Relaxed structures from a DFT study of the reaction O-Hf(NEtMe)3* + OH → O-Hf(NEtMe)2(OH)* + NEtMe (ligand's substitution by a radical; following O-H* + Hf(NEtMe)4 → O-Hf(NEtMe)3* + HNEtMe; the grafted Hf is bonded to two O of the surface) on hydroxylated monoclinic HfO2(-111), with 2.3 terminal OH and 2.3 bridging OH per nm²

They can include metastable forms and reference structures, such as a clean host or a free molecule. Learned potentials proposed many of the starting structures, and made any amorphous part.

A slab (C9H36Hf37N3O79, net moment 1 μB), relaxed in r2SCAN+rVV10 with the first 45 atoms held:
164
Lattice="11.8704 0 0 -4.9449 11.0328 0 0 0 30" pbc="T T F"
H 5.751 0.775 6.004
H 0.148 4.439 6
H 6.411 8.122 6.001
O 6.536 0.742 6.556
O 0.933 4.409 6.553
O 7.196 8.091 6.554
H 7.313 2.317 6.789
H 1.708 5.995 6.787
H -3.897 9.674 6.787
O 7.827 3.063 7.194
O 2.221 6.74 7.193
O -3.384 10.418 7.194
O 10.59 0.437 7.717
O 4.985 4.115 7.717
O -0.62 7.793 7.717
O 4.18 0.523 7.891
O -1.425 4.201 7.891
O 4.84 7.878 7.891
O 1.743 1.992 8.309
Hf 9.5 2.307 8.263
O 8.008 5.67 8.308
Hf 3.895 5.984 8.263
O 2.403 9.348 8.307
Hf -1.71 9.662 8.263
Hf 6.26 0.164 8.485
O 8.253 0.694 8.528
Hf 3.756 2.563 8.468
Hf 0.655 3.841 8.484
O 2.648 4.372 8.528
Hf -1.849 6.241 8.467
Hf 6.92 7.519 8.484
O -2.957 8.05 8.527
Hf 4.416 9.918 8.467
Hf 0.508 0.409 8.787
Hf 6.774 4.087 8.787
Hf 1.168 7.764 8.787
O 5.817 2.116 9.188
O 0.213 5.793 9.187
O 6.478 9.47 9.187
O -0.556 2.245 9.378
O 5.71 5.923 9.378
O 0.104 9.6 9.378
O 8.502 3.201 9.728
O 2.897 6.879 9.728
O -2.708 10.556 9.728
O 3.707 2.747 10.432
O -1.905 6.459 10.433
O 4.347 10.131 10.438
O 6.619 0.146 10.814
O 1.012 3.819 10.773
O 7.273 7.513 10.803
O 0.209 0.299 10.942
O 6.479 3.973 10.944
O 0.863 7.664 10.944
Hf 5.516 1.963 11.292
Hf -0.113 5.651 11.281
Hf 6.109 9.36 11.337
Hf -0.27 2.272 11.531
Hf 5.996 5.964 11.532
O 4.226 0.415 11.635
O -1.386 4.093 11.581
O 4.872 7.758 11.601
Hf 0.396 9.647 11.598
O 9.631 1.686 11.693
Hf 8.514 3.491 11.748
O 4.016 5.356 11.659
Hf 2.895 7.176 11.742
O -1.586 9.032 11.689
Hf -2.684 10.839 11.748
Hf 2.763 3.799 11.954
Hf -2.851 7.471 11.983
Hf 8.407 0.094 12.053
O 1.788 1.777 12.346
O 8.042 5.488 12.345
O 2.413 9.151 12.379
O 7.245 1.94 12.545
O 1.614 5.625 12.488
O -3.976 9.315 12.526
O 4.578 3.012 12.828
O -1.057 6.654 12.848
O 5.177 10.312 12.884
O -0.244 2.608 13.543
O 5.991 6.217 13.566
O 0.337 9.892 13.645
O 8.8 3.569 13.893
O 3.189 7.148 13.872
O 2.444 3.696 14.036
O -2.376 10.843 13.994
O -3.157 7.369 14.108
O 3.088 11 14.174
Hf 1.466 1.688 14.458
Hf 7.737 5.371 14.477
Hf 2.104 9.026 14.507
Hf -3.723 9.318 14.734
O 5.61 1.434 14.839
Hf 7.618 1.95 14.811
Hf 4.515 3.261 14.769
O 0.017 5.072 14.789
Hf 2.005 5.6 14.773
Hf -1.077 6.828 14.805
O 6.228 8.752 14.788
O 0.223 0.124 14.919
Hf -1.264 3.466 15.014
O 6.531 3.798 15.024
Hf 4.97 7.143 15.019
O 0.913 7.425 15.045
Hf 5.1 10.591 15.089
Hf -0.589 10.941 15.188
O 9.675 1.667 15.321
O 4.071 5.254 15.429
O 3.258 1.763 15.475
O -2.35 5.334 15.542
O -1.466 8.853 15.531
O 3.852 8.854 15.577
O 0.452 2.691 16.064
O 6.682 6.402 16.118
O 1.152 10.067 16.112
H 0.988 3.431 16.445
H 7.174 7.166 16.474
H 1.698 10.818 16.478
O 7.447 1.3 16.744
O 1.784 4.969 16.731
O -3.789 8.877 16.772
H 8.302 1.049 17.127
O 5.092 10.698 17.107
H 2.645 4.881 17.151
H 1.795 0.724 17.282
H -0.623 4.553 17.352
Hf -2.043 8.875 17.491
H 4.78 9.899 17.538
N -1.245 10.87 17.575
H 3.527 2.605 17.663
H 8.968 5.787 17.939
C 2.573 0.697 18.048
N -1.225 7.001 18.013
H 0.764 6.287 18.062
H 0.6 8.03 18.181
H 5.423 0.873 18.326
H 9.977 3.668 18.25
C -1.199 4.511 18.276
C 2.945 2.12 18.445
H 0.58 10.165 18.402
C -1.952 5.823 18.473
C 0.142 7.083 18.494
C -0.11 11.002 18.512
H 2.029 2.696 18.59
H 2.111 0.225 18.932
H 7.51 7.588 19.038
H 6.79 9.939 19.01
H -0.472 4.322 19.068
H 3.517 2.149 19.373
H 4.478 0.002 19.549
H -2.18 5.939 19.547
H 0.191 7.007 19.592
N -2.696 8.712 19.607
C 7.826 8.233 19.864
C 6.845 9.404 19.959
H 5.848 9.026 20.197
H -0.877 9.115 20.566
H 7.143 10.1 20.746
H 7.805 7.633 20.783
C -1.868 8.714 20.777
H -1.754 7.692 21.176
H -2.323 9.312 21.579

A slab (C9H36Hf37N3O79, net moment 1 μB), relaxed in r2SCAN+rVV10 with the first 45 atoms held:
164
Lattice="11.8704 0 0 -4.9449 11.0328 0 0 0 30" pbc="T T F"
H 5.751 0.775 6.004
H 0.148 4.439 6
H 6.411 8.122 6.001
O 6.536 0.742 6.556
O 0.933 4.409 6.553
O 7.196 8.091 6.554
H 7.313 2.317 6.789
H 1.708 5.995 6.787
H -3.897 9.674 6.787
O 7.827 3.063 7.194
O 2.221 6.74 7.193
O -3.384 10.418 7.194
O 10.59 0.437 7.717
O 4.985 4.115 7.717
O -0.62 7.793 7.717
O 4.18 0.523 7.891
O -1.425 4.201 7.891
O 4.84 7.878 7.891
O 1.743 1.992 8.309
Hf 9.5 2.307 8.263
O 8.008 5.67 8.308
Hf 3.895 5.984 8.263
O 2.403 9.348 8.307
Hf -1.71 9.662 8.263
Hf 6.26 0.164 8.485
O 8.253 0.694 8.528
Hf 3.756 2.563 8.468
Hf 0.655 3.841 8.484
O 2.648 4.372 8.528
Hf -1.849 6.241 8.467
Hf 6.92 7.519 8.484
O -2.957 8.05 8.527
Hf 4.416 9.918 8.467
Hf 0.508 0.409 8.787
Hf 6.774 4.087 8.787
Hf 1.168 7.764 8.787
O 5.817 2.116 9.188
O 0.213 5.793 9.187
O 6.478 9.47 9.187
O -0.556 2.245 9.378
O 5.71 5.923 9.378
O 0.104 9.6 9.378
O 8.502 3.201 9.728
O 2.897 6.879 9.728
O -2.708 10.556 9.728
O 3.705 2.748 10.433
O -1.905 6.455 10.433
O 4.347 10.128 10.439
O 6.62 0.148 10.812
O 1.011 3.818 10.776
O 7.272 7.513 10.804
O 0.211 0.299 10.94
O 6.476 3.972 10.944
O 0.863 7.663 10.945
Hf 5.514 1.963 11.292
Hf -0.114 5.651 11.283
Hf 6.111 9.361 11.337
Hf -0.272 2.27 11.53
Hf 5.995 5.964 11.536
O 4.225 0.416 11.629
O -1.386 4.093 11.59
O 4.873 7.76 11.607
Hf 0.396 9.647 11.595
O 9.627 1.69 11.686
Hf 8.51 3.493 11.746
O 4.014 5.355 11.66
Hf 2.896 7.174 11.744
O -1.585 9.032 11.69
Hf -2.684 10.841 11.748
Hf 8.409 0.096 12.05
Hf 2.762 3.796 11.956
Hf -2.849 7.468 11.983
O 8.035 5.488 12.344
O 1.785 1.777 12.352
O 2.415 9.15 12.376
O 7.241 1.939 12.544
O 1.616 5.624 12.492
O -3.971 9.314 12.525
O 4.573 3.01 12.833
O -1.057 6.651 12.848
O 5.192 10.333 12.88
O -0.248 2.592 13.545
O 5.978 6.205 13.573
O 0.341 9.903 13.638
O 8.785 3.565 13.886
O 3.191 7.154 13.88
O 2.436 3.689 14.041
O -2.379 10.857 13.988
O -3.16 7.356 14.103
O 3.084 11 14.165
Hf 1.46 1.687 14.467
Hf 7.728 5.369 14.481
Hf 2.101 9.03 14.5
Hf -3.717 9.308 14.728
O 5.598 1.432 14.835
Hf 7.608 1.945 14.804
Hf 4.507 3.259 14.776
O 0.013 5.064 14.782
Hf 2.001 5.597 14.77
Hf -1.079 6.82 14.811
O 6.229 8.741 14.76
O 0.232 0.115 14.934
Hf -1.28 3.465 14.994
O 6.523 3.792 15.032
Hf 4.969 7.146 15.031
O 0.912 7.424 15.031
Hf 5.092 10.559 15.087
Hf -0.6 10.937 15.183
O 9.656 1.67 15.333
O 4.059 5.252 15.434
O 3.248 1.765 15.501
O -2.355 5.321 15.543
O -1.471 8.866 15.485
O 3.855 8.88 15.574
O 0.402 2.692 16.094
O 6.678 6.4 16.116
O 1.139 10.068 16.107
H 0.938 3.445 16.458
H 7.178 7.164 16.469
H 1.687 10.823 16.472
O 7.417 1.266 16.735
O 1.758 4.957 16.728
O -3.76 8.779 16.743
H 8.262 1.036 17.145
O 5.28 10.654 17.093
H 1.718 0.55 17.208
H 2.613 4.861 17.158
H 10.78 0.359 17.364
Hf -2.005 8.795 17.461
H 0.636 8.37 17.634
N -1.287 10.816 17.588
H 3.237 2.541 17.716
H -0.638 4.959 17.714
H 1.111 6.692 17.84
N -0.97 7.01 17.831
C 2.448 0.551 18.021
H -2.314 5.441 17.991
C 0.385 7.445 18.17
H 5.238 1.025 18.328
C -1.282 5.658 18.27
H 0.618 10.342 18.391
C 4.777 0.051 18.514
C 2.688 1.985 18.473
H 1.722 2.474 18.614
H 6.608 9.34 18.814
H 1.96 0.022 18.86
H 7.72 7.145 18.896
H 0.515 7.609 19.248
H 3.235 2.033 19.415
H 4.437 0.033 19.557
N -2.732 8.516 19.555
C 7.875 7.828 19.736
C -1.07 5.411 19.759
C 6.707 8.821 19.769
H -1.387 4.397 20.006
H -0.021 5.509 20.043
H 5.78 8.274 19.95
H -1.659 6.109 20.357
H -1.014 9.079 20.604
H 6.836 9.549 20.573
H 7.9 7.233 20.658
C -2.077 8.898 20.774
H -2.505 9.837 21.156
H -2.194 8.145 21.561

A slab (C9H36Hf37N3O79, net moment 1 μB), relaxed in r2SCAN+rVV10 with the first 45 atoms held:
164
Lattice="11.8704 0 0 -4.9449 11.0328 0 0 0 30" pbc="T T F"
H 5.751 0.775 6.004
H 0.148 4.439 6
H 6.411 8.122 6.001
O 6.536 0.742 6.556
O 0.933 4.409 6.553
O 7.196 8.091 6.554
H 7.313 2.317 6.789
H 1.708 5.995 6.787
H -3.897 9.674 6.787
O 7.827 3.063 7.194
O 2.221 6.74 7.193
O -3.384 10.418 7.194
O 10.59 0.437 7.717
O 4.985 4.115 7.717
O -0.62 7.793 7.717
O 4.18 0.523 7.891
O -1.425 4.201 7.891
O 4.84 7.878 7.891
O 1.743 1.992 8.309
Hf 9.5 2.307 8.263
O 8.008 5.67 8.308
Hf 3.895 5.984 8.263
O 2.403 9.348 8.307
Hf -1.71 9.662 8.263
Hf 6.26 0.164 8.485
O 8.253 0.694 8.528
Hf 3.756 2.563 8.468
Hf 0.655 3.841 8.484
O 2.648 4.372 8.528
Hf -1.849 6.241 8.467
Hf 6.92 7.519 8.484
O -2.957 8.05 8.527
Hf 4.416 9.918 8.467
Hf 0.508 0.409 8.787
Hf 6.774 4.087 8.787
Hf 1.168 7.764 8.787
O 5.817 2.116 9.188
O 0.213 5.793 9.187
O 6.478 9.47 9.187
O -0.556 2.245 9.378
O 5.71 5.923 9.378
O 0.104 9.6 9.378
O 8.502 3.201 9.728
O 2.897 6.879 9.728
O -2.708 10.556 9.728
O 3.707 2.755 10.431
O -1.902 6.466 10.44
O 4.347 10.124 10.438
O 6.622 0.145 10.805
O 1.007 3.827 10.778
O 7.279 7.511 10.811
O 0.21 0.297 10.941
O 6.478 3.975 10.944
O 0.863 7.661 10.944
Hf 5.514 1.965 11.29
Hf -0.125 5.661 11.306
Hf 6.114 9.356 11.335
Hf -0.271 2.275 11.527
Hf 6 5.968 11.535
O 4.226 0.417 11.62
O -1.391 4.093 11.583
O 4.872 7.761 11.608
Hf 0.4 9.644 11.573
O 9.628 1.687 11.684
Hf 8.51 3.49 11.745
O 4.014 5.359 11.661
Hf 2.896 7.172 11.745
O -1.58 9.033 11.695
Hf -2.685 10.844 11.741
Hf 8.41 0.093 12.047
Hf 2.759 3.801 11.954
Hf -2.83 7.46 12.01
O 1.786 1.786 12.333
O 8.037 5.486 12.352
O 2.411 9.147 12.38
O 7.242 1.934 12.538
O 1.615 5.626 12.502
O -3.968 9.307 12.524
O 4.571 3.013 12.829
O -1.064 6.636 12.897
O 5.189 10.331 12.876
O -0.243 2.607 13.539
O 5.978 6.208 13.57
O 0.35 9.917 13.617
O 8.789 3.55 13.877
O 3.183 7.162 13.886
O -2.384 10.872 13.95
O 2.438 3.688 14.043
O -3.161 7.356 14.145
O 3.084 10.997 14.167
Hf 1.47 1.692 14.451
Hf 7.727 5.362 14.477
Hf 2.103 9.026 14.509
O 6.22 8.745 14.749
Hf -3.728 9.328 14.706
O 5.611 1.435 14.798
Hf 7.613 1.947 14.797
Hf 4.511 3.26 14.772
O 0.013 5.067 14.831
Hf 1.995 5.599 14.781
O 0.225 0.126 14.904
Hf -1.096 6.812 14.919
Hf -1.278 3.456 15.003
O 6.525 3.791 15.035
Hf 4.968 7.147 15.025
O 0.906 7.435 15.048
Hf 5.09 10.561 15.081
Hf -0.587 10.933 15.101
O 9.659 1.666 15.341
O 4.072 5.255 15.42
O 3.27 1.748 15.497
O 9.494 5.274 15.54
O -1.498 8.942 15.483
O 3.849 8.884 15.583
O 0.439 2.662 16.069
O 6.677 6.408 16.121
O 1.092 10.079 16.117
H 0.982 3.397 16.452
H 7.171 7.183 16.451
H 1.646 10.835 16.475
O 7.405 1.265 16.727
O 1.814 4.936 16.729
O -3.812 8.875 16.737
H 8.246 1.031 17.142
H 2.687 4.865 17.128
O 5.288 10.665 17.09
H 10.768 0.391 17.347
H 1.582 0.539 17.348
H -0.549 4.429 17.312
Hf -2.061 8.912 17.438
N -1.136 7.003 17.559
H 2.738 1.793 17.715
H 0.534 8.308 17.683
H 9.123 5.722 17.842
H 0.934 6.621 17.906
N -1.444 10.868 17.853
C 2.396 0.803 18.031
H 5.113 1.201 18.113
C 0.169 7.371 18.132
C -0.977 4.604 18.296
C -1.77 5.898 18.294
C 4.708 0.278 18.548
H 0.548 10.559 18.475
H -1.609 3.761 18.584
H 7.505 7.157 18.822
H 6.437 9.383 18.771
H -0.121 4.641 18.972
H 0.115 7.493 19.228
H -1.937 6.191 19.343
C 1.823 0.892 19.44
H 1.033 1.647 19.452
N -2.935 8.48 19.52
H 4.514 0.471 19.61
C 7.659 7.819 19.678
C 6.504 8.83 19.71
H -3.566 10.976 19.746
H 5.571 8.28 19.843
H 2.569 1.185 20.18
H 6.612 9.525 20.545
H 7.663 7.217 20.595
H -1.389 9.387 20.597
C -2.238 8.72 20.75
H -1.872 7.764 21.152
H -2.906 9.148 21.507

A slab (C6H28Hf37N2O79), relaxed in r2SCAN+rVV10 with the first 45 atoms held:
152
Lattice="11.8704 0 0 -4.9449 11.0328 0 0 0 30" pbc="T T F"
H 5.751 0.775 6.004
H 0.148 4.439 6
H 6.411 8.122 6.001
O 6.536 0.742 6.556
O 0.933 4.409 6.553
O 7.196 8.091 6.554
H 7.313 2.317 6.789
H 1.708 5.995 6.787
H -3.897 9.674 6.787
O 7.827 3.063 7.194
O 2.221 6.74 7.193
O -3.384 10.418 7.194
O 10.59 0.437 7.717
O 4.985 4.115 7.717
O -0.62 7.793 7.717
O 4.18 0.523 7.891
O -1.425 4.201 7.891
O 4.84 7.878 7.891
O 1.743 1.992 8.309
Hf 9.5 2.307 8.263
O 8.008 5.67 8.308
Hf 3.895 5.984 8.263
O 2.403 9.348 8.307
Hf -1.71 9.662 8.263
Hf 6.26 0.164 8.485
O 8.253 0.694 8.528
Hf 3.756 2.563 8.468
Hf 0.655 3.841 8.484
O 2.648 4.372 8.528
Hf -1.849 6.241 8.467
Hf 6.92 7.519 8.484
O -2.957 8.05 8.527
Hf 4.416 9.918 8.467
Hf 0.508 0.409 8.787
Hf 6.774 4.087 8.787
Hf 1.168 7.764 8.787
O 5.817 2.116 9.188
O 0.213 5.793 9.187
O 6.478 9.47 9.187
O -0.556 2.245 9.378
O 5.71 5.923 9.378
O 0.104 9.6 9.378
O 8.502 3.201 9.728
O 2.897 6.879 9.728
O -2.708 10.556 9.728
O 3.699 2.763 10.431
O -1.911 6.452 10.437
O 4.363 10.118 10.433
O 6.608 0.147 10.789
O 1.007 3.823 10.785
O 7.286 7.505 10.802
O 0.208 0.292 10.942
O 6.475 3.981 10.938
O 0.863 7.662 10.947
Hf 5.493 1.974 11.289
Hf -0.124 5.664 11.308
Hf 6.157 9.329 11.293
Hf -0.269 2.275 11.531
Hf 6.001 5.961 11.544
O 4.22 0.415 11.617
O -1.385 4.083 11.602
O 4.888 7.77 11.61
Hf 0.386 9.64 11.6
O 9.623 1.676 11.666
Hf 8.511 3.488 11.747
O 4.023 5.364 11.667
Hf 2.902 7.178 11.744
O -1.586 9.032 11.701
Hf -2.686 10.844 11.755
Hf 8.358 0.119 11.975
Hf 2.756 3.808 11.965
Hf -2.824 7.452 12.02
O 1.777 1.788 12.346
O 2.432 9.159 12.348
O 8.04 5.467 12.369
O 7.224 1.945 12.504
O 1.632 5.636 12.494
O -3.968 9.303 12.531
O 4.561 3.017 12.833
O 5.21 10.353 12.842
O -1.069 6.638 12.865
O -0.282 2.532 13.559
O 5.988 6.215 13.579
O 0.369 9.918 13.627
O 8.799 3.483 13.896
O 3.22 7.196 13.9
O 2.422 3.688 14.047
O -2.391 10.887 13.972
O -3.161 7.327 14.15
O 3.099 11.032 14.076
Hf 1.469 1.693 14.473
Hf 7.743 5.34 14.5
Hf 2.107 9.041 14.481
O 6.259 8.75 14.749
O 5.599 1.428 14.809
Hf 7.593 1.926 14.805
Hf 4.499 3.257 14.783
O 0 5.039 14.771
Hf 1.988 5.609 14.788
Hf -3.648 9.309 14.763
Hf 5.14 10.565 14.801
Hf -1.091 6.815 14.908
O 0.918 7.434 14.932
O 0.227 0.108 14.976
Hf -1.27 3.43 15.032
O 6.516 3.784 15.007
Hf 4.993 7.154 15.025
Hf -0.606 10.924 15.21
O 9.668 1.56 15.429
O 4.057 5.262 15.418
O -1.519 8.919 15.426
O 3.251 1.758 15.504
O 9.502 5.222 15.564
O 3.927 9.015 15.559
O 0.429 2.697 16.097
O 6.681 6.39 16.115
O 1.182 10.065 16.068
H 0.946 3.461 16.47
H 7.187 7.116 16.524
H 1.701 10.791 16.497
O 1.713 5.006 16.73
O 7.35 1.358 16.758
O -3.767 8.906 16.778
O -0.972 7.053 17.105
H 8.179 1.324 17.244
H 2.531 4.947 17.232
H 1.991 0.841 17.394
Hf -2.02 8.784 17.532
N -1.158 10.779 17.541
H -0.925 6.272 17.662
H 3.977 2.463 17.761
C 2.791 0.686 18.119
H 0.487 9.661 18.311
H 5.638 0.36 18.444
C 3.359 2.032 18.55
C -0.051 10.594 18.512
H 2.54 2.723 18.761
H 2.328 0.215 19.004
H 7.305 6.681 19.227
H 3.971 1.948 19.449
N -2.358 8.34 19.509
H 7.584 9.132 19.508
H -0.444 10.557 19.535
H -0.393 7.723 19.927
C -3.683 8.446 20.112
C 7.446 7.116 20.219
C -1.379 7.751 20.401
H -1.626 6.719 20.687
H 6.462 7.257 20.673
H 7.992 6.396 20.831
H -3.596 8.903 21.111
H -1.279 8.33 21.33

A slab (C6H28Hf37N2O79), relaxed in r2SCAN+rVV10 with the first 45 atoms held:
152
Lattice="11.8704 0 0 -4.9449 11.0328 0 0 0 30" pbc="T T F"
H 5.751 0.775 6.004
H 0.148 4.439 6
H 6.411 8.122 6.001
O 6.536 0.742 6.556
O 0.933 4.409 6.553
O 7.196 8.091 6.554
H 7.313 2.317 6.789
H 1.708 5.995 6.787
H -3.897 9.674 6.787
O 7.827 3.063 7.194
O 2.221 6.74 7.193
O -3.384 10.418 7.194
O 10.59 0.437 7.717
O 4.985 4.115 7.717
O -0.62 7.793 7.717
O 4.18 0.523 7.891
O -1.425 4.201 7.891
O 4.84 7.878 7.891
O 1.743 1.992 8.309
Hf 9.5 2.307 8.263
O 8.008 5.67 8.308
Hf 3.895 5.984 8.263
O 2.403 9.348 8.307
Hf -1.71 9.662 8.263
Hf 6.26 0.164 8.485
O 8.253 0.694 8.528
Hf 3.756 2.563 8.468
Hf 0.655 3.841 8.484
O 2.648 4.372 8.528
Hf -1.849 6.241 8.467
Hf 6.92 7.519 8.484
O -2.957 8.05 8.527
Hf 4.416 9.918 8.467
Hf 0.508 0.409 8.787
Hf 6.774 4.087 8.787
Hf 1.168 7.764 8.787
O 5.817 2.116 9.188
O 0.213 5.793 9.187
O 6.478 9.47 9.187
O -0.556 2.245 9.378
O 5.71 5.923 9.378
O 0.104 9.6 9.378
O 8.502 3.201 9.728
O 2.897 6.879 9.728
O -2.708 10.556 9.728
O 3.694 2.756 10.43
O -1.909 6.451 10.441
O 4.364 10.118 10.433
O 6.607 0.144 10.786
O 1.004 3.825 10.789
O 7.287 7.509 10.805
O 0.209 0.293 10.94
O 6.472 3.98 10.935
O 0.864 7.66 10.946
Hf 5.492 1.975 11.289
Hf -0.13 5.667 11.32
Hf 6.158 9.329 11.294
Hf -0.268 2.275 11.537
Hf 6.001 5.962 11.537
O 4.223 0.414 11.629
O -1.385 4.082 11.61
O 4.885 7.772 11.607
Hf 0.389 9.635 11.587
O 9.625 1.675 11.666
Hf 8.511 3.486 11.747
O 4.018 5.365 11.663
Hf 2.902 7.178 11.744
O -1.586 9.034 11.695
Hf -2.688 10.848 11.752
Hf 8.358 0.118 11.974
Hf 2.754 3.806 11.963
Hf -2.814 7.451 12.027
O 2.434 9.158 12.348
O 1.772 1.786 12.353
O 8.035 5.465 12.362
O 7.226 1.943 12.496
O 1.629 5.637 12.504
O -3.964 9.309 12.533
O 4.556 3.02 12.827
O 5.212 10.359 12.842
O -1.065 6.639 12.889
O -0.28 2.534 13.569
O 5.978 6.219 13.568
O 0.367 9.883 13.617
O 8.794 3.478 13.896
O 3.207 7.201 13.902
O 2.418 3.683 14.043
O -2.39 10.892 13.969
O -3.173 7.33 14.14
O 3.094 11.026 14.074
Hf 1.47 1.696 14.495
Hf 7.727 5.342 14.485
Hf 2.109 9.038 14.488
O 6.252 8.751 14.731
O 5.589 1.425 14.763
Hf 7.588 1.925 14.799
Hf 4.495 3.262 14.779
O -0.001 5.042 14.811
Hf 1.983 5.605 14.782
Hf -3.654 9.296 14.755
Hf 5.138 10.568 14.801
O 0.232 0.098 14.992
Hf -1.272 3.435 15.037
O 6.51 3.781 15.002
Hf -1.109 6.824 14.967
Hf 4.991 7.155 15.021
O 0.922 7.432 15.001
Hf -0.605 10.918 15.144
O 9.662 1.559 15.427
O 4.06 5.266 15.404
O -1.515 8.907 15.44
O 3.251 1.784 15.548
O 9.483 5.24 15.528
O 3.928 9.016 15.563
O 0.42 2.687 16.102
O 6.672 6.388 16.103
O 1.173 10.08 16.065
H 0.947 3.442 16.481
H 7.187 7.122 16.497
H 1.665 10.815 16.511
O 7.32 1.375 16.747
O 1.77 4.946 16.721
O -3.796 8.76 16.746
H 2.613 4.863 17.176
O -1.275 10.758 17.207
H 8.131 1.341 17.262
H 0.483 8.467 17.348
N -1.037 6.969 17.374
H 3.358 0.544 17.604
Hf -2.081 8.86 17.56
H -0.779 4.908 17.727
H 1.067 6.859 17.715
H -2.433 5.502 17.864
C 0.231 7.543 17.886
C -1.397 5.736 18.111
H 0.179 7.76 18.96
H 6.837 8.558 18.96
H 7.69 7.048 19.297
C -1.233 5.782 19.625
N -2.377 9.104 19.584
H -0.487 10.045 19.705
C 7.296 7.963 19.75
H -0.185 5.781 19.928
H -1.698 4.894 20.057
H -1.716 6.664 20.051
C -1.317 9.74 20.349
H 6.521 7.672 20.46
C -3.476 8.736 20.458
H -3.903 9.638 20.926
H -1.676 10.642 20.866
H -0.91 9.065 21.118
H -3.085 8.128 21.292

A slab (C6H28Hf37N2O79), relaxed in r2SCAN+rVV10 with the first 45 atoms held:
152
Lattice="11.8704 0 0 -4.9449 11.0328 0 0 0 30" pbc="T T F"
H 5.751 0.775 6.004
H 0.148 4.439 6
H 6.411 8.122 6.001
O 6.536 0.742 6.556
O 0.933 4.409 6.553
O 7.196 8.091 6.554
H 7.313 2.317 6.789
H 1.708 5.995 6.787
H -3.897 9.674 6.787
O 7.827 3.063 7.194
O 2.221 6.74 7.193
O -3.384 10.418 7.194
O 10.59 0.437 7.717
O 4.985 4.115 7.717
O -0.62 7.793 7.717
O 4.18 0.523 7.891
O -1.425 4.201 7.891
O 4.84 7.878 7.891
O 1.743 1.992 8.309
Hf 9.5 2.307 8.263
O 8.008 5.67 8.308
Hf 3.895 5.984 8.263
O 2.403 9.348 8.307
Hf -1.71 9.662 8.263
Hf 6.26 0.164 8.485
O 8.253 0.694 8.528
Hf 3.756 2.563 8.468
Hf 0.655 3.841 8.484
O 2.648 4.372 8.528
Hf -1.849 6.241 8.467
Hf 6.92 7.519 8.484
O -2.957 8.05 8.527
Hf 4.416 9.918 8.467
Hf 0.508 0.409 8.787
Hf 6.774 4.087 8.787
Hf 1.168 7.764 8.787
O 5.817 2.116 9.188
O 0.213 5.793 9.187
O 6.478 9.47 9.187
O -0.556 2.245 9.378
O 5.71 5.923 9.378
O 0.104 9.6 9.378
O 8.502 3.201 9.728
O 2.897 6.879 9.728
O -2.708 10.556 9.728
O 3.698 2.762 10.43
O -1.911 6.452 10.437
O 4.363 10.118 10.433
O 6.608 0.147 10.789
O 1.007 3.823 10.785
O 7.286 7.505 10.802
O 0.208 0.291 10.942
O 6.475 3.981 10.938
O 0.863 7.662 10.947
Hf 5.493 1.974 11.289
Hf -0.125 5.664 11.308
Hf 6.157 9.329 11.294
Hf -0.269 2.275 11.531
Hf 6.001 5.961 11.543
O 4.22 0.415 11.618
O -1.385 4.083 11.603
O 4.888 7.77 11.61
Hf 0.386 9.64 11.6
O 9.623 1.676 11.666
Hf 8.511 3.488 11.747
O 4.023 5.364 11.667
Hf 2.902 7.178 11.744
O -1.586 9.032 11.701
Hf -2.686 10.843 11.755
Hf 8.358 0.119 11.975
Hf 2.756 3.808 11.964
Hf -2.824 7.452 12.021
O 1.777 1.788 12.345
O 2.432 9.159 12.348
O 8.04 5.467 12.369
O 7.224 1.945 12.503
O 1.632 5.636 12.493
O -3.968 9.303 12.533
O 4.561 3.017 12.832
O 5.21 10.352 12.843
O -1.07 6.638 12.865
O -0.282 2.531 13.559
O 5.988 6.216 13.578
O 0.369 9.917 13.628
O 8.799 3.483 13.896
O 3.22 7.196 13.9
O 2.422 3.688 14.046
O -2.392 10.885 13.972
O 3.099 11.031 14.076
O -3.161 7.327 14.151
Hf 1.469 1.693 14.472
Hf 7.742 5.34 14.5
Hf 2.107 9.041 14.481
O 5.599 1.427 14.809
Hf 7.592 1.926 14.805
Hf 4.499 3.257 14.781
O -0.001 5.039 14.772
Hf 1.987 5.609 14.787
O 6.259 8.75 14.753
Hf -3.648 9.308 14.766
Hf 5.14 10.565 14.801
Hf -1.091 6.816 14.909
O 0.918 7.434 14.933
O 0.228 0.107 14.979
Hf -1.27 3.43 15.031
O 6.516 3.784 15.006
Hf 4.993 7.154 15.024
Hf -0.606 10.923 15.209
O 9.668 1.56 15.429
O 4.057 5.262 15.417
O -1.52 8.921 15.43
O 3.252 1.758 15.5
O 9.502 5.222 15.564
O 3.927 9.015 15.559
O 0.43 2.697 16.096
O 6.68 6.387 16.113
O 1.181 10.065 16.068
H 0.946 3.461 16.469
H 7.186 7.108 16.53
H 1.7 10.79 16.497
O 1.714 5.006 16.73
O 7.35 1.358 16.758
O -3.766 8.9 16.784
O -0.973 7.054 17.105
H 8.179 1.324 17.243
H 2.533 4.946 17.229
H 1.991 0.85 17.376
Hf -2.02 8.784 17.538
N -1.161 10.784 17.537
H -0.922 6.273 17.662
H 3.992 2.463 17.756
C 2.787 0.696 18.105
H 0.489 9.679 18.316
H 5.632 0.381 18.436
C 3.356 2.042 18.536
C -0.053 10.611 18.51
H 2.538 2.739 18.727
H 2.317 0.229 18.988
H 3.952 1.961 19.446
H 7.487 8.613 19.42
N -2.325 8.348 19.525
H -0.446 10.581 19.533
H -0.343 7.713 19.827
C -3.631 8.357 20.174
C -1.279 7.824 20.383
H 7.996 7.343 20.53
H -1.545 6.833 20.782
H -3.527 10.351 21.02
H -1.062 8.472 21.242
C -3.748 9.331 21.343
H 7.109 9.315 21.75
H -3.064 9.077 22.154
